Relaxed surfaces of Ca2Pt4Al3 (Cmce)

Miller indices refer to the conventional cell with roughly a = 5.7 Å, b = 15.6 Å, c = 7.5 Å. A slab's termination, or an adsorbate's site, needn't be the most stable one. Unless it was free, the lattice is the bulk crystal's, which may come from another functional.

A (010) slab (6 Al, 4 Ca and 8 Pt atoms), relaxed in RPBE with the first 10 atoms held:
18
Lattice="5.7731 0 0 0 7.5188 0 0 0 22.7491" pbc="T T F"
Pt 1.443 5.639 10.105
Pt 4.33 5.639 10.105
Ca 2.887 0.686 10.748
Ca 0 3.073 10.748
Pt 0 0.196 11.963
Pt 2.887 3.563 11.963
Al 1.443 5.639 12.665
Al 4.33 5.639 12.665
Al 1.443 1.88 13.323
Al 4.33 1.88 13.323
Ca 2.887 6.863 7.7
Pt 1.421 1.835 8.316
Pt 4.353 1.835 8.316
Al 0 0.05 9.343
Al 2.887 3.669 9.302
Pt 2.887 7.342 13.832
Pt 0 3.891 13.897
Ca 2.887 4.275 15.06

A (010) slab (6 Al, 4 Ca and 8 Pt atoms), relaxed in RPBE with the first 9 atoms held:
18
Lattice="5.7731 0 0 0 7.5188 0 0 0 22.7491" pbc="T T F"
Ca 2.887 6.863 6.45
Pt 1.421 1.835 7.066
Pt 4.353 1.835 7.066
Al 0 0.05 8.093
Al 2.887 3.669 8.052
Pt 1.443 5.639 8.855
Pt 4.33 5.639 8.855
Ca 2.887 0.686 9.498
Ca 0 3.073 9.498
Pt 0 0.195 10.73
Pt 2.887 3.587 10.734
Al 1.419 5.672 11.413
Al 4.354 5.672 11.413
Al 1.437 1.832 12.154
Al 4.336 1.832 12.154
Pt 0 3.873 12.622
Pt 2.887 7.314 12.624
Ca 2.887 4.283 13.795

A (010) slab (6 Al, 4 Ca and 8 Pt atoms), relaxed in RPBE with the first 9 atoms held:
18
Lattice="5.7731 0 0 0 7.5188 0 0 0 22.7491" pbc="T T F"
Ca 2.887 4.275 6.439
Pt 0 3.891 7.602
Pt 2.887 7.342 7.667
Al 1.443 1.88 8.176
Al 4.33 1.88 8.176
Al 1.443 5.639 8.834
Al 4.33 5.639 8.834
Pt 0 0.196 9.536
Pt 2.887 3.563 9.536
Ca 2.887 0.67 10.725
Ca 0 3.059 10.85
Pt 1.45 5.593 11.411
Pt 4.323 5.593 11.411
Al 0 0.006 12.156
Al 2.887 3.624 12.22
Pt 1.427 1.78 13.201
Pt 4.347 1.78 13.201
Ca 2.887 6.811 13.797

A (010) slab with CO added as an adsorbate (6 Al, 1 C, 4 Ca, 1 O and 8 Pt atoms), relaxed in RPBE with the first 9 atoms held:
20
Lattice="5.7731 0 0 0 7.5188 0 0 0 22.7491" pbc="T T F"
Ca 2.887 6.863 6.45
Pt 1.421 1.835 7.066
Pt 4.353 1.835 7.066
Al 0 0.05 8.093
Al 2.887 3.669 8.052
Pt 1.443 5.639 8.855
Pt 4.33 5.639 8.855
Ca 2.887 0.686 9.498
Ca 0 3.073 9.498
Pt 5.772 0.195 10.706
Pt 2.887 3.632 10.73
Al 1.445 5.727 11.456
Al 4.329 5.725 11.456
Al 1.445 1.82 12.083
Al 4.329 1.821 12.084
Pt 0.001 3.853 12.514
Pt 2.888 7.338 12.877
Ca 2.887 4.138 13.869
C 2.888 6.76 14.681
O 2.889 6.007 15.615
